Relaxed structures from a DFT study of these cases:
- MoO2Cl2 adsorbed on a full inhibitor layer of butanal (bound by butanal → C4H7O* + ½ H2; 4.0 per nm²) on bare W(110)
- the reaction MoO2Cl2 → MoOCl2* + O* at a full inhibitor layer of butanal (bound by butanal → C4H7O* + ½ H2; 4.0 per nm²) on bare W(110)
- the reaction MoO2Cl2 → MoO2Cl* + Cl* at a full inhibitor layer of butanal (bound by butanal → C4H7O* + ½ H2; 4.0 per nm²) on bare W(110)
- the reaction [C4H7O]* + MoO2Cl2 → Cl* + [C4H7O]MoO2Cl* at a full inhibitor layer of butanal (bound by butanal → C4H7O* + ½ H2; 4.0 per nm²) on bare W(110)
- MoO2Cl2 adsorbed on a full inhibitor layer of butanal (bound by butanal → C4H7O* + ½ H2; 4.0 per nm²), less one molecule per cell, on bare W(110)
- the reaction MoO2Cl2 → MoO2Cl* + Cl* at a full inhibitor layer of butanal (bound by butanal → C4H7O* + ½ H2; 4.0 per nm²), less one molecule per cell, on bare W(110)

They can include metastable forms and reference structures, such as a clean host or a free molecule. Learned potentials proposed many of the starting structures, and made any amorphous part.

A slab (C20H35O5W84), relaxed in r2SCAN+rVV10 with the first 42 atoms held:
144
Lattice="12.9382 0 0 -5.9863 11.47 0 0 0 25" pbc="T T F"
W 3.862 0.273 6
W 11.586 0.819 6
W 6.373 1.365 6
W 1.159 1.912 6
W 8.883 2.458 6
W 3.669 3.004 6
W -1.545 3.55 6
W 6.179 4.096 6
W 0.965 4.643 6
W 8.69 5.189 6
W 3.476 5.735 6
W -1.738 6.281 6
W 5.986 6.827 6
W 0.772 7.374 6
W 8.497 7.92 6
W 3.283 8.466 6
W -1.931 9.012 6
W 5.793 9.558 6
W 0.579 10.104 6
W -4.635 10.651 6
W 3.09 11.197 6
W 0 0 8.235
W 7.724 0.546 8.235
W 2.51 1.092 8.235
W 10.235 1.639 8.235
W 5.021 2.185 8.235
W -0.193 2.731 8.235
W 7.531 3.277 8.235
W 2.317 3.823 8.235
W 10.042 4.37 8.235
W 4.828 4.916 8.235
W -0.386 5.462 8.235
W 7.338 6.008 8.235
W 2.124 6.554 8.235
W -3.09 7.101 8.235
W 4.635 7.647 8.235
W -0.579 8.193 8.235
W 7.145 8.739 8.235
W 1.931 9.285 8.235
W -3.283 9.832 8.235
W 4.441 10.378 8.235
W -0.772 10.924 8.235
W 6.377 1.355 10.408
W 8.701 5.186 10.405
W -1.945 9.026 10.439
W 3.864 0.27 10.465
W 11.588 0.836 10.518
W 1.178 1.915 10.452
W 8.894 2.454 10.483
W 3.659 3.023 10.484
W -1.543 3.557 10.487
W 6.184 4.087 10.474
W 0.951 4.666 10.517
W 3.492 5.726 10.473
W -1.732 6.283 10.486
W 5.972 6.823 10.478
W 0.762 7.385 10.492
W 8.497 7.906 10.467
W 3.266 8.48 10.516
W 5.808 9.546 10.469
W 0.582 10.099 10.493
W -4.649 10.653 10.478
W 3.082 11.202 10.482
W 7.676 0.576 12.628
W 2.526 1.061 12.646
W 5.062 2.158 12.606
W 7.509 3.236 12.578
W 9.996 4.42 12.621
W 7.331 5.949 12.605
W -3.126 7.108 12.582
W -3.326 9.813 12.615
W -0.838 10.876 12.605
W -5.966 11.455 12.648
W 10.19 1.63 12.711
W 2.329 3.806 12.657
W -0.441 5.433 12.726
W 4.621 7.61 12.653
W -0.642 8.228 12.655
W 7.12 8.735 12.715
W 1.882 9.279 12.732
W 4.499 10.44 12.713
W -0.091 2.749 12.763
W 4.832 4.919 12.767
W 2.207 6.622 12.761
O 10.38 3.25 14.273
O -0.264 7.022 14.293
O 5.97 8.04 14.347
O 2.098 10.892 14.306
O 3.63 4.004 14.364
C 3.953 1.567 14.521
C -1.206 3.696 14.51
C 1.071 7.495 14.54
C 3.438 11.373 14.509
H 2.814 1.514 14.624
C 6.433 5.653 14.643
C 6.898 7.037 14.606
C 4.442 2.918 14.671
H -1.132 11.046 14.817
H 5.339 5.65 14.853
C 4.36 10.316 14.919
C -0.373 2.575 14.962
C 1.968 6.414 14.952
H 9.435 0.849 15.068
H -1.183 4.621 15.1
H 1.073 8.419 15.13
H 7.166 3.696 15.235
H 1.397 5.532 15.248
H 11.924 1.767 15.306
H 7.657 7.347 15.324
H 3.821 9.445 15.29
H 6.211 11.376 15.308
C 4.626 0.512 15.388
H 5.151 3.137 15.465
H 1.488 3.523 15.547
H 8.262 5.015 15.546
C 7.204 4.74 15.59
H 3.699 7.53 15.61
H 5.598 0.89 15.72
C 5.54 10.661 15.805
C 0.747 2.827 15.949
H 6.133 9.754 15.93
H 3.691 5.836 16.037
C 3.053 6.72 15.96
H 1.28 1.879 16.089
H -3.158 11.106 16.208
C 3.763 0.076 16.567
C 6.7 4.82 17.03
H 10.572 0.677 17.089
H 5.65 4.524 17.104
H 3.517 0.935 17.196
H -0.224 4.313 17.211
H -1.709 10.804 17.179
C 5.131 11.204 17.175
C 0.245 3.33 17.303
C 2.498 7.057 17.344
H 1.892 7.966 17.32
H 6.776 5.844 17.404
H -0.497 2.646 17.723
H 7.282 4.174 17.69
H 1.865 6.247 17.716
H 4.481 10.492 17.689
H 6.006 11.382 17.805
H 1.067 3.421 18.017
H 3.305 7.213 18.064

A slab (C20Cl2H35MoO7W84), relaxed in r2SCAN+rVV10 with the first 42 atoms held:
149
Lattice="12.9382 0 0 -5.9863 11.47 0 0 0 25" pbc="T T F"
W 3.862 0.273 6
W 11.586 0.819 6
W 6.373 1.365 6
W 1.159 1.912 6
W 8.883 2.458 6
W 3.669 3.004 6
W -1.545 3.55 6
W 6.179 4.096 6
W 0.965 4.643 6
W 8.69 5.189 6
W 3.476 5.735 6
W -1.738 6.281 6
W 5.986 6.827 6
W 0.772 7.374 6
W 8.497 7.92 6
W 3.283 8.466 6
W -1.931 9.012 6
W 5.793 9.558 6
W 0.579 10.104 6
W -4.635 10.651 6
W 3.09 11.197 6
W 0 0 8.235
W 7.724 0.546 8.235
W 2.51 1.092 8.235
W 10.235 1.639 8.235
W 5.021 2.185 8.235
W -0.193 2.731 8.235
W 7.531 3.277 8.235
W 2.317 3.823 8.235
W 10.042 4.37 8.235
W 4.828 4.916 8.235
W -0.386 5.462 8.235
W 7.338 6.008 8.235
W 2.124 6.554 8.235
W -3.09 7.101 8.235
W 4.635 7.647 8.235
W -0.579 8.193 8.235
W 7.145 8.739 8.235
W 1.931 9.285 8.235
W -3.283 9.832 8.235
W 4.441 10.378 8.235
W -0.772 10.924 8.235
W 6.372 1.34 10.42
W 8.715 5.204 10.428
W 0.768 7.367 10.448
W 3.085 11.205 10.447
W 3.846 0.261 10.482
W 11.581 0.842 10.475
W 1.166 1.918 10.454
W 8.885 2.465 10.479
W 3.673 3.009 10.487
W -1.538 3.568 10.457
W 6.198 4.08 10.476
W 0.962 4.647 10.492
W 3.509 5.711 10.467
W -1.733 6.272 10.492
W 5.971 6.821 10.482
W 8.485 7.934 10.491
W 3.272 8.479 10.47
W -1.954 9.01 10.475
W 5.789 9.558 10.478
W 0.569 10.115 10.492
W -4.684 10.67 10.461
W 0.005 0.046 12.644
W 10.236 1.624 12.565
W 5.04 2.124 12.628
W 7.552 3.259 12.558
W 2.301 3.817 12.633
W 7.317 5.974 12.609
W 4.608 7.618 12.637
W -0.586 8.185 12.638
W 1.976 9.243 12.585
W 2.547 1.149 12.674
W -0.38 5.446 12.668
W 2.212 6.588 12.687
W 7.02 8.709 12.747
W -3.361 9.893 12.678
W 4.389 10.408 12.735
W -0.768 10.88 12.715
W 7.694 0.54 12.758
W -0.174 2.737 12.782
W 10.06 4.355 12.779
W 4.849 4.868 12.812
W -3.122 7.078 12.76
O -0.137 6.922 14.291
O -0.473 9.634 14.313
O 3.529 4.216 14.358
O 5.799 8.014 14.371
C 9.362 0.39 14.451
C 1.153 7.426 14.544
C 3.985 1.816 14.603
C 4.436 3.202 14.612
C -1.209 4.048 14.585
C 6.427 5.674 14.635
C 6.802 7.089 14.614
Cl -5.17 10.229 14.59
O 7.999 0.561 14.687
H 9.917 1.317 14.746
H 2.855 1.777 14.707
O 10.334 4.155 14.697
O -2.949 7.243 14.679
Mo -2.235 8.984 14.688
H 5.336 5.631 14.854
C 4.015 10.606 14.904
C -0.583 2.763 14.952
H -0.727 4.931 15.025
C 2.131 6.477 14.959
H 1.141 8.413 15.019
H 1.716 5.5 15.192
H 3.214 9.908 15.185
H 11.592 2.071 15.308
H 7.231 3.754 15.256
H 7.546 7.435 15.333
H 5.135 3.468 15.4
H 8.299 5.113 15.505
H 1.345 3.489 15.61
C 7.252 4.808 15.582
H 3.621 7.877 15.643
H -1.464 11.419 15.554
C 4.643 1.017 15.722
H 5.723 1.201 15.694
H 11.724 0.025 15.84
H 1.024 1.812 15.979
C 0.56 2.805 15.951
H 3.97 6.203 16.009
C 3.162 6.937 15.961
C 4.984 10.734 16.067
H 5.526 9.793 16.19
Cl -2.725 9.503 16.93
C 6.795 4.914 17.036
H 3.012 1.101 17.148
C 4.07 1.367 17.091
H 5.755 4.601 17.161
H 9.718 0.576 17.27
H 4.164 2.436 17.302
C 0.1 3.196 17.354
H -0.34 4.196 17.361
H 6.873 5.946 17.386
C 2.554 7.091 17.355
H 1.764 7.847 17.362
C 4.264 11.096 17.365
H 3.525 10.333 17.625
H -0.659 2.5 17.72
H 7.415 4.291 17.684
H 2.111 6.15 17.693
H 4.588 0.816 17.876
H 0.934 3.188 18.059
H 3.312 7.389 18.082
H 4.967 11.182 18.197

A slab (C20Cl2H35MoO7W84, net moment 0.7 μB), relaxed in r2SCAN+rVV10 with the first 42 atoms held:
149
Lattice="12.9382 0 0 -5.9863 11.47 0 0 0 25" pbc="T T F"
W 3.862 0.273 6
W 11.586 0.819 6
W 6.373 1.365 6
W 1.159 1.912 6
W 8.883 2.458 6
W 3.669 3.004 6
W -1.545 3.55 6
W 6.179 4.096 6
W 0.965 4.643 6
W 8.69 5.189 6
W 3.476 5.735 6
W -1.738 6.281 6
W 5.986 6.827 6
W 0.772 7.374 6
W 8.497 7.92 6
W 3.283 8.466 6
W -1.931 9.012 6
W 5.793 9.558 6
W 0.579 10.104 6
W -4.635 10.651 6
W 3.09 11.197 6
W 0 0 8.235
W 7.724 0.546 8.235
W 2.51 1.092 8.235
W 10.235 1.639 8.235
W 5.021 2.185 8.235
W -0.193 2.731 8.235
W 7.531 3.277 8.235
W 2.317 3.823 8.235
W 10.042 4.37 8.235
W 4.828 4.916 8.235
W -0.386 5.462 8.235
W 7.338 6.008 8.235
W 2.124 6.554 8.235
W -3.09 7.101 8.235
W 4.635 7.647 8.235
W -0.579 8.193 8.235
W 7.145 8.739 8.235
W 1.931 9.285 8.235
W -3.283 9.832 8.235
W 4.441 10.378 8.235
W -0.772 10.924 8.235
W 6.371 1.341 10.42
W 8.715 5.203 10.428
W 0.767 7.367 10.449
W 3.085 11.205 10.446
W 3.846 0.262 10.481
W 11.582 0.841 10.475
W 1.166 1.918 10.453
W 8.884 2.466 10.479
W 3.672 3.01 10.488
W -1.538 3.568 10.457
W 6.197 4.082 10.476
W 0.961 4.647 10.492
W 3.509 5.713 10.468
W -1.734 6.271 10.492
W 5.972 6.822 10.483
W 8.485 7.932 10.49
W 3.272 8.479 10.47
W -1.954 9.009 10.476
W 5.79 9.557 10.477
W 0.569 10.117 10.492
W -4.68 10.669 10.465
W 0.005 0.044 12.638
W 10.235 1.624 12.564
W 5.038 2.123 12.628
W 7.55 3.26 12.558
W 2.3 3.817 12.633
W 7.32 5.976 12.608
W 4.609 7.62 12.639
W -0.582 8.181 12.64
W 1.978 9.247 12.581
W 2.549 1.146 12.673
W -0.382 5.443 12.669
W 2.21 6.591 12.687
W 7.026 8.715 12.745
W -3.348 9.883 12.673
W 4.389 10.41 12.735
W -0.768 10.88 12.716
W 7.692 0.541 12.759
W -0.174 2.737 12.781
W 10.059 4.354 12.779
W 4.848 4.871 12.812
W -3.119 7.072 12.763
O -0.151 6.92 14.298
O -0.459 9.614 14.303
O 3.529 4.214 14.357
O 5.806 8.017 14.37
C 9.362 0.39 14.451
C 3.985 1.815 14.604
C 4.436 3.2 14.612
C -1.21 4.043 14.586
C 6.428 5.674 14.633
C 6.806 7.087 14.614
C 1.14 7.411 14.559
Cl -5.149 10.232 14.588
O 7.999 0.562 14.688
H 9.917 1.317 14.744
H 2.855 1.777 14.71
O 10.334 4.149 14.697
O -2.952 7.235 14.684
Mo -2.226 8.967 14.725
H 5.336 5.633 14.85
C 4.017 10.606 14.904
C -0.583 2.757 14.951
H -0.729 4.925 15.028
C 2.119 6.463 14.963
H 1.136 8.4 15.029
H 7.235 3.752 15.245
H 1.71 5.481 15.189
H 3.218 9.909 15.19
H 11.592 2.065 15.305
H 7.551 7.432 15.332
H 5.137 3.467 15.399
H 8.296 5.114 15.513
H -1.463 11.415 15.548
H 1.345 3.481 15.614
C 7.25 4.805 15.58
H 3.603 7.868 15.645
C 4.647 1.012 15.718
H 5.726 1.195 15.686
H 11.735 0.023 15.825
H 1.022 1.803 15.978
C 0.559 2.797 15.952
H 3.97 6.195 15.995
C 3.155 6.921 15.96
C 4.992 10.738 16.061
H 5.53 9.795 16.187
C 6.78 4.896 17.031
Cl -2.712 9.502 16.961
C 4.08 1.362 17.09
H 5.74 4.575 17.144
H 3.021 1.102 17.15
H 9.741 0.595 17.261
H 4.181 2.429 17.303
C 0.096 3.184 17.355
H -0.343 4.185 17.364
H 6.848 5.925 17.39
C 2.558 7.058 17.361
H 1.759 7.803 17.38
C 4.281 11.112 17.36
H 3.538 10.356 17.629
H -0.663 2.487 17.719
H 7.397 4.272 17.68
H 2.132 6.109 17.696
H 4.597 0.805 17.873
H 0.93 3.174 18.062
H 3.32 7.361 18.083
H 4.988 11.2 18.188
